Relaxed crystal structures

Cu2MoO4(SeO3) (P21/c), relaxed in r2SCAN+U+rVV10:
{"group": "P2_1/c", "cell": {"a": 8.065, "b": 8.985, "c": 8.376, "beta": 104.94}, "sites": [["Cu", "4e", 0.1844, 0.0076, 0.4725], ["Cu", "4e", 0.1869, 0.0069, 0.119], ["Mo", "4e", 0.3814, 0.7084, 0.3438], ["Se", "4e", 0.1827, 0.1729, 0.795], ["O", "4e", 0.0635, 0.1144, 0.6067], ["O", "4e", 0.0637, 0.1086, 0.9215], ["O", "4e", 0.113, 0.143, 0.279], ["O", "4e", 0.284, 0.6057, 0.8211], ["O", "4e", 0.3211, 0.6025, 0.1616], ["O", "4e", 0.3301, 0.6082, 0.5051], ["O", "4e", 0.3974, 0.2304, 0.1063]]}

Cr2Ta2O11 (R-3m), relaxed in r2SCAN+U+rVV10:
{"group": "R-3m", "cell": {"a": 5.527, "c": 23.807}, "sites": [["Cr", "6c", 0, 0, 0.3816], ["Ta", "6c", 0, 0, 0.1237], ["O", "6c", 0, 0, 0.3158], ["O", "9d", 0.5, 0, 0.5], ["O", "18h", 0.1645, 0.8355, 0.5957]]}

Cr2Ta2O11 (R-3m), relaxed in r2SCAN+U+rVV10:
{"group": "R-3m", "cell": {"a": 5.518, "c": 27.804}, "sites": [["Cr", "6c", 0, 0, 0.398], ["Ta", "6c", 0, 0, 0.2037], ["O", "6c", 0, 0, 0.3419], ["O", "9d", 0.5, 0, 0.5], ["O", "18h", 0.8354, 0.1646, 0.5821]]}
